Relaxed point defects in Ag3LaSe3 (R-3)

Each is one defect in a periodic cell, named by the atoms that it adds and removes. Nearby atoms may have rearranged, and its site needn't be the most stable one. Unless it was free, the lattice is the bulk crystal's, which may come from another functional.

One interstitial H atom (Ag24HLa8Se24, charge +1), loosely relaxed in r2SCAN+rVV10:
57
Lattice="-7.5093 -4.3355 7.0465 0 8.671 7.0465 -7.5093 4.3355 -7.0465" pbc="T T T"
La -7.53 4.326 -3.543
Se -8.85 2.164 -1.928
Se -4.981 4.274 -1.932
Se -8.739 6.542 -1.925
Ag -6.404 2.199 -0.879
Ag -9.973 4.422 -0.87
Ag -6.233 6.381 -0.863
Ag -12.888 2.166 -0.702
Ag -5.086 0.122 0.829
Ag -8.846 2.061 0.795
Ag -4.9 4.346 0.837
Ag -8.803 6.6 0.812
Ag -5.09 8.548 0.807
Ag -1.378 2.039 0.915
Ag -12.386 4.442 0.884
Ag -8.656 10.752 0.853
Ag -12.539 -0.064 0.963
Se -13.825 2.181 1.788
Se -10.031 -0.064 1.894
Se -2.572 -0.077 1.944
Se -6.284 2.256 1.861
Se -9.944 4.31 1.872
Se -2.431 4.354 1.875
Se -6.299 6.449 1.89
Se -10.047 8.69 1.89
Se -6.23 10.781 1.91
La -7.505 0.09 3.428
La -11.302 2.172 3.485
La -3.747 2.222 3.504
La -11.242 6.467 3.497
La -3.767 6.512 3.497
La -7.529 8.645 3.529
H -10.09 -2.227 4.59
Se -5.04 0.056 5.096
Se -8.76 2.263 5.085
Se -12.594 4.323 5.112
Se -5.061 4.371 5.134
Se -8.737 6.448 5.147
Se -1.243 6.464 5.124
Se -12.521 8.617 5.098
Se -4.968 8.748 5.126
Se -8.771 -2.133 5.239
Ag -10.025 0.279 6.24
Ag -6.274 2.138 6.179
Ag -10.163 4.378 6.188
Ag -2.614 4.35 6.184
Ag -13.734 6.546 6.211
Ag -6.174 6.615 6.204
Ag -10.004 8.551 6.187
Ag -2.572 8.377 6.339
Ag -8.79 2.343 7.853
Ag -5.082 4.267 7.876
Ag -8.627 6.471 7.876
Se -6.299 2.124 8.926
Se -10.054 4.413 8.947
Se -6.205 6.509 8.964
La -7.502 4.284 10.505

One interstitial H atom (Ag24HLa8Se24, charge -1), loosely relaxed in r2SCAN+rVV10:
57
Lattice="-7.5093 -4.3355 7.0465 0 8.671 7.0465 -7.5093 4.3355 -7.0465" pbc="T T T"
La -7.548 4.274 -3.481
Se -8.839 2.131 -1.875
Se -4.99 4.264 -1.873
Se -8.766 6.511 -1.88
Ag -6.381 2.135 -0.877
Ag -10.167 4.452 -0.858
Ag -6.252 6.384 -0.837
Ag -12.599 0.149 0.844
Ag -5.046 0.072 0.814
Ag -1.206 2.077 0.842
Ag -4.866 4.337 0.845
Ag -8.847 6.578 0.841
Ag -8.647 10.787 0.834
Ag -8.881 2.104 0.851
Ag -12.492 4.315 0.938
Ag -5.098 8.547 0.863
Se -2.469 -0.034 1.794
Se -6.291 2.232 1.833
Se -10.058 -0.05 1.905
Se -10.069 4.336 1.883
Se -2.409 4.358 1.861
Se -6.317 6.423 1.917
Se -10.063 8.703 1.899
Se -6.212 10.802 1.923
Se -13.796 2.112 2.093
La -3.721 2.156 3.424
La -7.469 0.012 3.461
La -3.763 6.45 3.518
La -7.541 8.652 3.526
La -11.258 2.148 3.571
La -11.322 6.543 3.572
Se -4.762 -0.229 4.582
Se -8.821 -2.103 5.138
Se -8.675 2.242 5.114
Se -5.085 4.232 5.131
Se -8.769 6.449 5.145
Se -1.249 6.449 5.144
Se -4.998 8.658 5.129
Se -12.566 4.334 5.187
Se -12.532 8.773 5.214
Ag -6.13 1.754 6.091
Ag -2.442 8.607 6.147
Ag -6.372 -1.842 6.219
Ag -9.922 0.142 6.183
Ag -10.11 4.305 6.214
Ag -2.641 4.345 6.193
Ag -6.195 6.503 6.153
Ag -13.709 6.608 6.231
Ag -10.009 8.555 6.221
H -6.59 0.043 6.98
Ag -5.126 4.142 7.824
Ag -8.697 2.294 7.877
Ag -8.702 6.445 7.88
Se -6.252 6.459 8.87
Se -10.062 4.345 8.964
Se -6.311 2.222 9.147
La -7.53 4.399 10.624

One interstitial H atom (Ag24HLa8Se24, atomic moments summing to 0.7 μB), loosely relaxed in r2SCAN+rVV10:
57
Lattice="-7.5093 -4.3355 7.0465 0 8.671 7.0465 -7.5093 4.3355 -7.0465" pbc="T T T"
La -7.534 4.275 -3.502
Se -8.83 2.145 -1.884
Se -4.99 4.27 -1.894
Se -8.744 6.531 -1.901
Ag -6.376 2.152 -0.87
Ag -10.051 4.452 -0.837
Ag -6.236 6.386 -0.842
Ag -12.581 0.091 0.84
Ag -5.057 0.073 0.819
Ag -8.861 2.092 0.846
Ag -1.294 2.07 0.84
Ag -4.883 4.326 0.838
Ag -8.823 6.596 0.835
Ag -8.654 10.787 0.835
Ag -12.485 4.306 0.924
Ag -5.102 8.552 0.853
Se -2.513 -0.054 1.85
Se -10.053 -0.048 1.898
Se -6.283 2.214 1.856
Se -10.054 4.335 1.88
Se -2.421 4.352 1.864
Se -6.314 6.424 1.907
Se -10.058 8.701 1.9
Se -6.218 10.805 1.909
Se -13.789 2.13 1.991
La -3.716 2.191 3.44
La -7.513 -0.002 3.454
La -3.785 6.456 3.518
La -7.516 8.661 3.523
La -11.255 2.147 3.565
La -11.31 6.529 3.571
Se -4.803 -0.194 4.778
Se -8.81 -2.134 5.148
Se -8.687 2.225 5.127
Se -5.098 4.236 5.141
Se -1.256 6.446 5.141
Se -4.996 8.665 5.139
Se -12.567 4.332 5.165
Se -8.766 6.458 5.15
Se -12.538 8.754 5.188
Ag -6.152 1.818 6.148
Ag -9.943 0.124 6.176
Ag -10.121 4.328 6.208
Ag -2.641 4.342 6.19
Ag -6.192 6.519 6.172
Ag -13.717 6.592 6.21
Ag -10.014 8.565 6.206
Ag -2.462 8.582 6.175
Ag -6.379 -1.9 6.255
H -6.517 0.053 6.923
Ag -5.095 4.198 7.845
Ag -8.772 2.301 7.875
Ag -8.684 6.456 7.885
Se -6.236 6.47 8.907
Se -6.3 2.183 9.023
Se -10.068 4.36 8.965
La -7.533 4.367 10.602
